Relaxed surfaces of MgV2O5 (Cmcm)

Miller indices refer to the conventional cell with roughly a = 3.7 Å, b = 10.2 Å, c = 11.2 Å. A slab's termination, or an adsorbate's site, needn't be the most stable one. Unless it was free, the lattice is the bulk crystal's, which may come from another functional.

A (011) slab (8 Mg, 40 O and 16 V atoms, net moment 2 μB), relaxed in r2SCAN+U with the first 32 atoms held:
64
Lattice="7.3453 0 0 -3.6627 14.8737 0 0 0 23.2409" pbc="T T F"
V 1.833 2.808 8.869
V 5.506 2.808 8.869
O 0.013 9.843 8.998
O 3.686 9.843 8.998
O 0.013 14.109 9.128
O 3.686 14.109 9.128
O -0.003 2.222 9.201
O 3.67 2.222 9.201
Mg 0.013 12.085 9.346
Mg 3.686 12.085 9.346
V -1.823 9.57 9.613
V 1.85 9.57 9.613
O 1.838 6.124 9.732
O 5.511 6.124 9.732
O -1.823 11.503 9.989
O 1.85 11.503 9.989
O 1.833 3.371 10.756
O 5.505 3.371 10.756
O -1.828 8.75 11.012
O 1.844 8.75 11.012
V 1.833 5.303 11.132
V 5.506 5.303 11.132
Mg -0.003 2.788 11.398
Mg 3.669 2.788 11.398
O 0.013 12.652 11.544
O 3.686 12.652 11.544
O -0.003 0.765 11.617
O 3.67 0.765 11.617
O -0.003 5.031 11.747
O 3.67 5.031 11.747
V -1.823 12.066 11.875
V 1.85 12.066 11.875
O 3.68 9.44 6.042
O 0.011 9.209 6.081
O 0.006 6.7 7.222
O 3.679 6.711 7.229
V 3.678 8.593 7.384
V 0.009 8.451 7.463
Mg 1.895 6.144 7.742
Mg 5.463 6.155 7.744
O 1.936 1.139 7.829
O 5.46 1.132 7.771
O 1.844 4.083 7.862
O 5.508 4.083 7.869
V 0.045 0.598 8.14
O -1.778 8.423 8.055
O 1.793 8.419 8.057
V 3.745 0.623 8.252
V 3.612 14.251 12.493
V -0.034 14.275 12.604
O 5.46 6.449 12.689
O 1.89 6.456 12.688
O -1.844 10.791 12.883
O 1.858 10.789 12.874
O -1.924 13.734 12.915
Mg -1.78 8.731 13.002
Mg 1.787 8.717 13
O 1.895 13.741 12.973
V 3.676 6.422 13.28
V 0.003 6.281 13.361
O 0.002 8.163 13.517
O 3.677 8.172 13.521
O 0.002 5.428 14.701
O 3.674 5.667 14.663

A (011) slab with H added as an adsorbate (1 H, 8 Mg, 40 O and 16 V atoms, net moment 3 μB), relaxed in r2SCAN+U with the first 16 atoms held:
65
Lattice="7.3453 0 0 -3.6627 14.8737 0 0 0 23.2409" pbc="T T F"
O 3.68 9.44 6.041
O 0.011 9.209 6.081
O 0.006 6.7 7.222
O 3.679 6.711 7.228
V 3.678 8.593 7.384
V 0.009 8.451 7.463
Mg 1.895 6.144 7.741
Mg 5.463 6.155 7.744
O 1.936 1.139 7.828
O 5.46 1.132 7.771
O 1.844 4.083 7.861
O 5.508 4.083 7.868
V 0.045 0.598 8.14
O -1.778 8.423 8.054
O 1.793 8.419 8.057
V 3.745 0.623 8.251
O 3.69 13.833 8.582
V 1.84 2.801 8.851
V 5.507 2.808 8.856
O 0.016 10.026 8.895
O 3.684 10.031 8.909
O -0.03 13.983 8.898
O -0.006 2.26 9.221
O 3.675 2.165 9.329
V -1.821 9.687 9.529
V 1.85 9.668 9.537
Mg 3.683 12.124 9.491
Mg 0.01 12.123 9.624
O 1.814 6.079 9.827
O 5.553 6.078 9.768
O -1.826 11.596 10.1
O 1.847 11.58 10.11
O 1.852 3.367 10.737
O 5.503 3.353 10.728
O 1.855 8.829 10.918
O -1.829 8.856 10.911
Mg 0.008 2.869 11.249
V 1.829 5.281 11.239
V 5.526 5.284 11.18
Mg 3.676 2.845 11.349
O 3.673 12.81 11.517
O 0.023 12.717 11.672
O -0.008 4.909 11.869
O 3.692 4.944 11.862
O 0.041 1.05 12.042
V 1.859 12.123 11.995
V -1.843 12.151 11.992
O 3.671 1.195 12.353
O 5.496 6.529 12.628
V 3.604 14.373 12.603
O 1.865 6.413 12.815
V -0.029 14.423 12.756
Mg -1.813 8.748 12.907
Mg 1.825 8.7 12.925
O -1.905 10.841 12.949
O 1.902 10.811 12.939
O -1.925 13.83 12.98
O 1.913 13.831 13.06
V 3.733 6.352 13.329
V -0.039 6.362 13.392
O 0.003 8.23 13.427
O 3.679 8.163 13.395
O 4.073 5.552 14.843
O -0.3 5.661 14.813
H 4.996 5.532 15.166

A (011) slab with H added as an adsorbate (1 H, 8 Mg, 40 O and 16 V atoms, net moment 3 μB), relaxed in r2SCAN+U with the first 16 atoms held:
65
Lattice="7.3453 0 0 -3.6627 14.8737 0 0 0 23.2409" pbc="T T F"
O 3.68 9.44 6.041
O 0.011 9.209 6.081
O 0.006 6.7 7.222
O 3.679 6.711 7.228
V 3.678 8.593 7.384
V 0.009 8.451 7.463
Mg 1.895 6.144 7.741
Mg 5.463 6.155 7.744
O 1.936 1.139 7.828
O 5.46 1.132 7.771
O 1.844 4.083 7.861
O 5.508 4.083 7.868
V 0.045 0.598 8.14
O -1.778 8.423 8.054
O 1.793 8.419 8.057
V 3.745 0.623 8.251
O 3.69 13.834 8.59
V 1.841 2.802 8.851
V 5.506 2.808 8.856
O 0.016 10.029 8.888
O 3.683 10.026 8.916
O -0.032 13.979 8.889
O -0.006 2.258 9.221
O 3.674 2.167 9.33
V -1.817 9.687 9.528
V 1.847 9.667 9.538
Mg 3.682 12.123 9.496
Mg 0.01 12.125 9.619
O 1.842 6.079 9.832
O 5.517 6.076 9.77
O -1.825 11.596 10.099
O 1.845 11.578 10.109
O 1.845 3.369 10.738
O 5.508 3.353 10.727
O 1.832 8.826 10.919
O -1.803 8.858 10.911
Mg 0.007 2.857 11.243
V 1.85 5.282 11.244
V 5.506 5.284 11.182
Mg 3.675 2.856 11.357
O 3.672 12.794 11.526
O 0.023 12.726 11.661
O -0.009 4.929 11.87
O 3.69 4.925 11.873
V 1.851 12.12 11.994
V -1.835 12.151 11.991
O 0.04 1.053 12.059
O 3.669 1.198 12.348
O 5.535 6.535 12.625
V 3.604 14.368 12.604
O 1.815 6.416 12.82
V -0.029 14.427 12.753
Mg 1.865 8.694 12.924
Mg -1.854 8.751 12.906
O 1.865 10.807 12.94
O -1.867 10.841 12.95
O -1.924 13.829 12.978
O 1.912 13.829 13.057
V -0.053 6.356 13.334
V 3.728 6.358 13.398
O 0.004 8.169 13.396
O 3.683 8.219 13.435
O 4.012 5.663 14.818
O -0.41 5.579 14.852
H -1.334 5.574 15.176

A (011) slab with H added as an adsorbate (1 H, 8 Mg, 40 O and 16 V atoms, net moment 1.9 μB), relaxed in r2SCAN+U with the first 16 atoms held:
65
Lattice="7.3453 0 0 -3.6627 14.8737 0 0 0 23.2409" pbc="T T F"
O 3.68 9.44 6.041
O 0.011 9.209 6.081
O 0.006 6.7 7.222
O 3.679 6.711 7.228
V 3.678 8.593 7.384
V 0.009 8.451 7.463
Mg 1.895 6.144 7.741
Mg 5.463 6.155 7.744
O 1.936 1.139 7.828
O 5.46 1.132 7.771
O 1.844 4.083 7.861
O 5.508 4.083 7.868
V 0.045 0.598 8.14
O -1.778 8.423 8.054
O 1.793 8.419 8.057
V 3.745 0.623 8.251
O 3.696 13.838 8.601
V 1.838 2.799 8.849
V 5.505 2.809 8.858
O 0.012 10.021 8.875
O 3.688 9.989 8.941
O -0.037 13.979 8.881
O -0.009 2.264 9.218
O 3.675 2.171 9.328
V -1.808 9.677 9.536
V 1.837 9.676 9.531
Mg 3.686 12.143 9.55
Mg 0.008 12.133 9.633
O 1.804 6.075 9.805
O 5.546 6.08 9.801
O -1.824 11.568 10.096
O 1.846 11.567 10.092
O 1.846 3.38 10.731
O 5.5 3.38 10.73
O -1.737 8.819 10.915
O 1.764 8.82 10.911
V 1.829 5.284 11.215
V 5.516 5.284 11.209
Mg 0.003 2.821 11.261
Mg 3.67 2.831 11.356
O 0.016 12.692 11.639
O 3.679 12.734 11.57
O -0.001 4.886 11.899
O 3.674 4.962 11.876
V -1.831 12.124 12.013
V 1.852 12.114 12.014
O 0.014 1.075 12.084
O 3.674 1.186 12.329
O 1.817 6.539 12.714
O 5.536 6.519 12.715
V -0.008 14.405 12.738
V 3.644 14.373 12.662
Mg -1.881 8.778 12.873
Mg 1.893 8.758 12.872
O -1.851 10.796 12.977
O 1.856 10.783 12.969
O -1.877 13.767 13.005
O 1.868 13.763 13.041
V 3.678 6.4 13.328
V 0.006 6.221 13.4
O 3.682 8.217 13.449
O 0 8.299 13.67
H -0.007 8.51 14.613
O 0.007 5.522 14.808
O 3.675 5.738 14.757

A (011) slab with H added as an adsorbate (1 H, 8 Mg, 40 O and 16 V atoms, net moment 1 μB), relaxed in r2SCAN+U with the first 16 atoms held:
65
Lattice="7.3453 0 0 -3.6627 14.8737 0 0 0 23.2409" pbc="T T F"
O 3.68 9.44 6.041
O 0.011 9.209 6.081
O 0.006 6.7 7.222
O 3.679 6.711 7.228
V 3.678 8.593 7.384
V 0.009 8.451 7.463
Mg 1.895 6.144 7.741
Mg 5.463 6.155 7.744
O 1.936 1.139 7.828
O 5.46 1.132 7.771
O 1.844 4.083 7.861
O 5.508 4.083 7.868
V 0.045 0.598 8.14
O -1.778 8.423 8.054
O 1.793 8.419 8.057
V 3.745 0.623 8.251
O 3.694 13.831 8.578
V 1.839 2.801 8.851
V 5.506 2.811 8.861
O 0.014 10.007 8.918
O 3.689 10.051 8.885
O -0.032 13.982 8.901
O -0.009 2.258 9.219
O 3.675 2.164 9.329
V -1.835 9.684 9.53
V 1.867 9.681 9.523
Mg 3.689 12.134 9.491
Mg 0.008 12.129 9.634
O 1.848 6.073 9.799
O 5.507 6.072 9.798
O -1.826 11.588 10.106
O 1.85 11.586 10.104
O 1.846 3.358 10.729
O 5.505 3.358 10.732
O -1.92 8.848 10.913
O 1.951 8.849 10.907
Mg 0.007 2.873 11.245
V 1.841 5.289 11.218
V 5.504 5.293 11.22
Mg 3.671 2.836 11.356
O 3.678 12.808 11.519
O 0.024 12.694 11.683
O 0.002 4.928 11.851
O 3.675 4.869 11.898
O 0.042 1.028 12.013
V -1.843 12.135 12.002
V 1.866 12.116 11.996
O 3.673 1.169 12.338
V 3.61 14.369 12.61
O 1.905 6.546 12.685
O 5.471 6.546 12.686
V -0.026 14.406 12.763
Mg -1.767 8.715 12.889
Mg 1.796 8.69 12.881
O -1.914 10.815 12.949
O 1.923 10.797 12.935
O -1.924 13.808 12.996
O 1.916 13.811 13.067
V 3.688 6.212 13.407
V 0.014 6.354 13.37
O 0.013 8.254 13.432
O 3.688 8.298 13.703
H 3.687 8.495 14.647
O 3.685 5.5 14.81
O 0.013 5.66 14.793

A (011) slab with H added as an adsorbate (1 H, 8 Mg, 40 O and 16 V atoms, net moment 3 μB), relaxed in r2SCAN+U with the first 16 atoms held:
65
Lattice="7.3453 0 0 -3.6627 14.8737 0 0 0 23.2409" pbc="T T F"
O 3.68 9.44 6.041
O 0.011 9.209 6.081
O 0.006 6.7 7.222
O 3.679 6.711 7.228
V 3.678 8.593 7.384
V 0.009 8.451 7.463
Mg 1.895 6.144 7.741
Mg 5.463 6.155 7.744
O 1.936 1.139 7.828
O 5.46 1.132 7.771
O 1.844 4.083 7.861
O 5.508 4.083 7.868
V 0.045 0.598 8.14
O -1.778 8.423 8.054
O 1.793 8.419 8.057
V 3.745 0.623 8.251
O 3.694 13.833 8.591
V 1.841 2.801 8.851
V 5.505 2.811 8.861
O 0.013 10.047 8.864
O 3.687 10.006 8.939
O -0.037 13.976 8.884
O -0.009 2.257 9.219
O 3.676 2.165 9.328
V -1.803 9.682 9.532
V 1.832 9.679 9.526
Mg 3.686 12.125 9.5
Mg 0.006 12.134 9.614
O 1.804 6.074 9.799
O 5.55 6.076 9.792
O -1.824 11.586 10.102
O 1.844 11.585 10.101
O 1.848 3.362 10.728
O 5.503 3.357 10.731
O -1.712 8.849 10.917
O 1.74 8.85 10.912
Mg 0.009 2.851 11.245
V 1.831 5.293 11.219
V 5.519 5.291 11.212
Mg 3.67 2.862 11.357
O 3.675 12.781 11.533
O 0.021 12.718 11.661
O 3.677 4.945 11.848
O 0.001 4.857 11.893
O 0.047 1.015 12.012
V -1.832 12.134 11.998
V 1.848 12.115 11.993
O 3.664 1.19 12.339
V 3.607 14.354 12.607
O 5.565 6.538 12.681
O 1.783 6.55 12.688
V -0.033 14.423 12.753
Mg -1.897 8.709 12.889
Mg 1.9 8.689 12.888
O -1.857 10.814 12.946
O 1.853 10.797 12.935
O -1.924 13.808 12.991
O 1.908 13.815 13.058
V 0.001 6.209 13.404
V 3.674 6.345 13.377
O 3.677 8.239 13.448
O -0.001 8.3 13.701
H -0.001 8.495 14.646
O -0.004 5.491 14.804
O 3.678 5.638 14.794

A (011) slab (8 Mg, 40 O and 16 V atoms, net moment 2 μB), relaxed in r2SCAN+U with the first 16 atoms held:
64
Lattice="7.3453 0 0 -3.6627 14.8737 0 0 0 23.2409" pbc="T T F"
O 3.68 9.44 6.041
O 0.011 9.209 6.081
O 0.006 6.7 7.222
O 3.679 6.711 7.228
V 3.678 8.593 7.384
V 0.009 8.451 7.463
Mg 1.895 6.144 7.741
Mg 5.463 6.155 7.744
O 1.936 1.139 7.828
O 5.46 1.132 7.771
O 1.844 4.083 7.861
O 5.508 4.083 7.868
V 0.045 0.598 8.14
O -1.778 8.423 8.054
O 1.793 8.419 8.057
V 3.745 0.623 8.251
O 3.694 13.831 8.574
V 1.84 2.799 8.848
V 5.505 2.809 8.857
O 0.013 10.018 8.904
O 3.688 10.033 8.906
O -0.032 13.982 8.896
O -0.009 2.262 9.219
O 3.676 2.165 9.328
V -1.824 9.678 9.539
V 1.855 9.674 9.533
Mg 3.687 12.126 9.486
Mg 0.007 12.123 9.625
O 1.828 6.073 9.796
O 5.521 6.074 9.793
O -1.827 11.589 10.103
O 1.849 11.586 10.102
O 1.852 3.359 10.73
O 5.498 3.355 10.732
O -1.846 8.844 10.924
O 1.877 8.843 10.918
Mg 0.007 2.872 11.246
V 1.839 5.277 11.206
V 5.508 5.276 11.203
Mg 3.671 2.841 11.358
O 3.676 12.824 11.512
O 0.022 12.714 11.671
O 0.001 4.912 11.848
O 3.676 4.93 11.878
O 0.042 1.04 12.016
V 1.863 12.134 11.989
V -1.843 12.155 11.993
O 3.671 1.187 12.348
V 3.607 14.379 12.61
O 1.897 6.483 12.708
O 5.467 6.47 12.708
V -0.028 14.419 12.763
Mg 1.808 8.74 12.922
Mg -1.79 8.77 12.929
O 1.911 10.823 12.938
O -1.911 10.845 12.951
O -1.924 13.826 12.989
O 1.913 13.828 13.062
V 3.683 6.446 13.314
V 0.009 6.329 13.382
O 0.005 8.221 13.401
O 3.685 8.209 13.462
O 3.681 5.792 14.742
O 0.01 5.635 14.803
